Relaxed structures: MgTa3B8

One point defect at a time was put into MgTa3B8: B vacancy (site 2 of 2); Ta vacancy (site 2 of 2); H interstitial. The perfect cell has 48 atoms. Its lattice was held, and the atoms relaxed.

A neutral B vacancy (site 2 of 2) in MgTa3B8 (P6/mmm), 48-atom cell, relaxed in r2SCAN:
{"group": "P3m1", "cell": {"a": 6.151, "c": 13.54}, "sites": [["B", "1a", 0, 0, 0.1359], ["B", "1a", 0, 0, 0.619], ["B", "1a", 0, 0, 0.8677], ["B", "1c", "2/3", "1/3", 0.1362], ["B", "1c", "2/3", "1/3", 0.3779], ["B", "1c", "2/3", "1/3", 0.617], ["B", "1c", "2/3", "1/3", 0.8675], ["B", "3d", 0.0002, 0.5001, 0.8687], ["B", "3d", 0.0004, 0.5002, 0.1335], ["B", "3d", 0.0006, 0.5003, 0.6207], ["B", "3d", 0.0022, 0.5011, 0.3781], ["B", "3d", 0.1653, 0.3306, 0.3778], ["B", "3d", 0.1667, 0.3335, 0.8683], ["B", "3d", 0.1669, 0.3337, 0.6202], ["B", "3d", 0.1669, 0.3338, 0.133], ["Mg", "1b", "1/3", "2/3", 0.0008], ["Mg", "3d", 0.3333, 0.1666, 0.001], ["Ta", "1b", "1/3", "2/3", 0.2594], ["Ta", "1b", "1/3", "2/3", 0.4981], ["Ta", "1b", "1/3", "2/3", 0.7412], ["Ta", "3d", 0.3293, 0.1647, 0.2606], ["Ta", "3d", 0.3295, 0.1647, 0.4976], ["Ta", "3d", 0.3336, 0.1668, 0.7408]]}

A neutral B vacancy (site 2 of 2) in MgTa3B8 (P6/mmm), 48-atom cell, relaxed in PBEsol:
{"group": "P3m1", "cell": {"a": 6.14, "c": 13.477}, "sites": [["B", "1a", 0, 0, 0.1366], ["B", "1a", 0, 0, 0.6189], ["B", "1a", 0, 0, 0.8669], ["B", "1c", "2/3", "1/3", 0.137], ["B", "1c", "2/3", "1/3", 0.3781], ["B", "1c", "2/3", "1/3", 0.6171], ["B", "1c", "2/3", "1/3", 0.8668], ["B", "3d", 0.0002, 0.5001, 0.8678], ["B", "3d", 0.0004, 0.5002, 0.1342], ["B", "3d", 0.0005, 0.5002, 0.6206], ["B", "3d", 0.002, 0.501, 0.3783], ["B", "3d", 0.1651, 0.3302, 0.378], ["B", "3d", 0.1667, 0.3335, 0.8675], ["B", "3d", 0.1668, 0.3336, 0.6202], ["B", "3d", 0.1669, 0.3338, 0.1337], ["Mg", "1b", "1/3", "2/3", 0.0008], ["Mg", "3d", 0.3333, 0.1667, 0.001], ["Ta", "1b", "1/3", "2/3", 0.2593], ["Ta", "1b", "1/3", "2/3", 0.4983], ["Ta", "1b", "1/3", "2/3", 0.741], ["Ta", "3d", 0.3296, 0.1648, 0.2605], ["Ta", "3d", 0.3296, 0.1648, 0.4978], ["Ta", "3d", 0.3336, 0.1668, 0.7407]]}

A neutral B vacancy (site 2 of 2) in MgTa3B8 (P6/mmm), 48-atom cell, relaxed in r2SCAN+SOC:
{"group": "P3m1", "cell": {"a": 6.148, "c": 13.545}, "sites": [["B", "1a", 0, 0, 0.136], ["B", "1a", 0, 0, 0.619], ["B", "1a", 0, 0, 0.8677], ["B", "1c", "2/3", "1/3", 0.1363], ["B", "1c", "2/3", "1/3", 0.378], ["B", "1c", "2/3", "1/3", 0.6171], ["B", "1c", "2/3", "1/3", 0.8675], ["B", "3d", 0.0002, 0.5001, 0.8687], ["B", "3d", 0.0004, 0.5002, 0.1335], ["B", "3d", 0.0006, 0.5003, 0.6207], ["B", "3d", 0.0022, 0.5011, 0.3781], ["B", "3d", 0.1652, 0.3305, 0.3779], ["B", "3d", 0.1667, 0.3335, 0.8683], ["B", "3d", 0.1669, 0.3337, 0.6202], ["B", "3d", 0.1669, 0.3338, 0.133], ["Mg", "1b", "1/3", "2/3", 0.0008], ["Mg", "3d", 0.3333, 0.1666, 0.0009], ["Ta", "1b", "1/3", "2/3", 0.2594], ["Ta", "1b", "1/3", "2/3", 0.498], ["Ta", "1b", "1/3", "2/3", 0.7411], ["Ta", "3d", 0.3293, 0.1646, 0.2607], ["Ta", "3d", 0.3295, 0.1648, 0.4975], ["Ta", "3d", 0.3337, 0.1668, 0.7406]]}

A neutral Ta vacancy (site 2 of 2) in MgTa3B8 (P6/mmm), 48-atom cell, relaxed in r2SCAN:
{"group": "P6mm", "cell": {"a": 6.151, "c": 13.54}, "sites": [["B", "2b", "1/3", "2/3", 0.1318], ["B", "2b", "1/3", "2/3", 0.3788], ["B", "2b", "1/3", "2/3", 0.6208], ["B", "2b", "1/3", "2/3", 0.8671], ["B", "6e", 0.1638, 0.3275, 0.3726], ["B", "6e", 0.1659, 0.3319, 0.1363], ["B", "6e", 0.1666, 0.3332, 0.6205], ["B", "6e", 0.1671, 0.3343, 0.869], ["Mg", "1a", 0, 0, 0.0068], ["Mg", "3c", 0, 0.5, 0.0037], ["Ta", "1a", 0, 0, 0.4984], ["Ta", "1a", 0, 0, 0.7421], ["Ta", "3c", 0, 0.5, 0.2577], ["Ta", "3c", 0, 0.5, 0.5], ["Ta", "3c", 0, 0.5, 0.7409]]}

A neutral Ta vacancy (site 2 of 2) in MgTa3B8 (P6/mmm), 48-atom cell, relaxed in PBEsol:
{"group": "P6mm", "cell": {"a": 6.14, "c": 13.477}, "sites": [["B", "2b", "1/3", "2/3", 0.1329], ["B", "2b", "1/3", "2/3", 0.3786], ["B", "2b", "1/3", "2/3", 0.6206], ["B", "2b", "1/3", "2/3", 0.8665], ["B", "6e", 0.1639, 0.3278, 0.3729], ["B", "6e", 0.1658, 0.3316, 0.1372], ["B", "6e", 0.1666, 0.3332, 0.6203], ["B", "6e", 0.1671, 0.3341, 0.8682], ["Mg", "1a", 0, 0, 0.0066], ["Mg", "3c", 0, 0.5, 0.0037], ["Ta", "1a", 0, 0, 0.4982], ["Ta", "1a", 0, 0, 0.7419], ["Ta", "3c", 0, 0.5, 0.2578], ["Ta", "3c", 0, 0.5, 0.4995], ["Ta", "3c", 0, 0.5, 0.7409]]}

A neutral Ta vacancy (site 2 of 2) in MgTa3B8 (P6/mmm), 48-atom cell, relaxed in r2SCAN+SOC:
{"group": "P6mm", "cell": {"a": 6.148, "c": 13.545}, "sites": [["B", "2b", "1/3", "2/3", 0.1318], ["B", "2b", "1/3", "2/3", 0.3787], ["B", "2b", "1/3", "2/3", 0.6208], ["B", "2b", "1/3", "2/3", 0.8673], ["B", "6e", 0.1638, 0.3275, 0.3725], ["B", "6e", 0.166, 0.3319, 0.1364], ["B", "6e", 0.1666, 0.3332, 0.6205], ["B", "6e", 0.1671, 0.3342, 0.8692], ["Mg", "1a", 0, 0, 0.0067], ["Mg", "3c", 0, 0.5, 0.0037], ["Ta", "1a", 0, 0, 0.4981], ["Ta", "1a", 0, 0, 0.7421], ["Ta", "3c", 0, 0.5, 0.2576], ["Ta", "3c", 0, 0.5, 0.4996], ["Ta", "3c", 0, 0.5, 0.741]]}

A neutral H interstitial in MgTa3B8 (P6/mmm), 48-atom cell, relaxed in r2SCAN:
{"group": "P3m1", "cell": {"a": 6.151, "c": 13.54}, "sites": [["B", "1a", 0, 0, 0.1295], ["B", "1a", 0, 0, 0.3774], ["B", "1a", 0, 0, 0.6207], ["B", "1a", 0, 0, 0.8651], ["B", "1c", "2/3", "1/3", 0.1265], ["B", "1c", "2/3", "1/3", 0.3771], ["B", "1c", "2/3", "1/3", 0.621], ["B", "1c", "2/3", "1/3", 0.8669], ["B", "3d", 0.0008, 0.5004, 0.6208], ["B", "3d", 0.0067, 0.5034, 0.1354], ["B", "3d", 0.1663, 0.3327, 0.1304], ["B", "3d", 0.1664, 0.3328, 0.8676], ["B", "3d", 0.1664, 0.3328, 0.3775], ["B", "3d", 0.167, 0.3339, 0.6212], ["B", "3d", 0.5003, 0.0006, 0.3782], ["B", "3d", 0.5005, 0.001, 0.8681], ["H", "1c", "2/3", "1/3", 0.0329], ["Mg", "1b", "1/3", "2/3", 0], ["Mg", "3d", 0.32, 0.16, 0.9976], ["Ta", "1b", "1/3", "2/3", 0.2597], ["Ta", "1b", "1/3", "2/3", 0.4983], ["Ta", "1b", "1/3", "2/3", 0.7422], ["Ta", "3d", 0.3331, 0.1665, 0.4998], ["Ta", "3d", 0.3333, 0.1667, 0.2579], ["Ta", "3d", 0.3336, 0.1668, 0.7397]]}

A neutral H interstitial in MgTa3B8 (P6/mmm), 48-atom cell, relaxed in PBEsol:
{"group": "P3m1", "cell": {"a": 6.14, "c": 13.477}, "sites": [["B", "1a", 0, 0, 0.1303], ["B", "1a", 0, 0, 0.3775], ["B", "1a", 0, 0, 0.6207], ["B", "1a", 0, 0, 0.8646], ["B", "1c", "2/3", "1/3", 0.1276], ["B", "1c", "2/3", "1/3", 0.3773], ["B", "1c", "2/3", "1/3", 0.621], ["B", "1c", "2/3", "1/3", 0.867], ["B", "3d", 0.0007, 0.5003, 0.6208], ["B", "3d", 0.0063, 0.5031, 0.1357], ["B", "3d", 0.1664, 0.3327, 0.1311], ["B", "3d", 0.1664, 0.3329, 0.3776], ["B", "3d", 0.1664, 0.3329, 0.8668], ["B", "3d", 0.1669, 0.3338, 0.6211], ["B", "3d", 0.5003, 0.0005, 0.3782], ["B", "3d", 0.5005, 0.001, 0.8675], ["H", "1c", "2/3", "1/3", 0.0323], ["Mg", "1b", "1/3", "2/3", 0], ["Mg", "3d", 0.3188, 0.1594, 0.9976], ["Ta", "1b", "1/3", "2/3", 0.2596], ["Ta", "1b", "1/3", "2/3", 0.4986], ["Ta", "1b", "1/3", "2/3", 0.742], ["Ta", "3d", 0.3331, 0.1666, 0.4997], ["Ta", "3d", 0.3333, 0.1666, 0.2579], ["Ta", "3d", 0.3337, 0.1668, 0.7399]]}

A neutral H interstitial in MgTa3B8 (P6/mmm), 48-atom cell, relaxed in r2SCAN+SOC:
{"group": "P3m1", "cell": {"a": 6.148, "c": 13.545}, "sites": [["B", "1a", 0, 0, 0.1296], ["B", "1a", 0, 0, 0.3774], ["B", "1a", 0, 0, 0.6207], ["B", "1a", 0, 0, 0.865], ["B", "1c", "2/3", "1/3", 0.1265], ["B", "1c", "2/3", "1/3", 0.3771], ["B", "1c", "2/3", "1/3", 0.621], ["B", "1c", "2/3", "1/3", 0.8669], ["B", "3d", 0.0008, 0.5004, 0.6208], ["B", "3d", 0.0067, 0.5034, 0.1354], ["B", "3d", 0.1663, 0.3327, 0.1304], ["B", "3d", 0.1664, 0.3328, 0.3775], ["B", "3d", 0.1664, 0.3328, 0.8676], ["B", "3d", 0.167, 0.3339, 0.6212], ["B", "3d", 0.5003, 0.0006, 0.3782], ["B", "3d", 0.5005, 0.001, 0.8681], ["H", "1c", "2/3", "1/3", 0.033], ["Mg", "1b", "1/3", "2/3", 0], ["Mg", "3d", 0.32, 0.16, 0.9976], ["Ta", "1b", "1/3", "2/3", 0.2597], ["Ta", "1b", "1/3", "2/3", 0.4983], ["Ta", "1b", "1/3", "2/3", 0.7422], ["Ta", "3d", 0.3331, 0.1665, 0.4998], ["Ta", "3d", 0.3333, 0.1667, 0.2579], ["Ta", "3d", 0.3336, 0.1668, 0.7396]]}
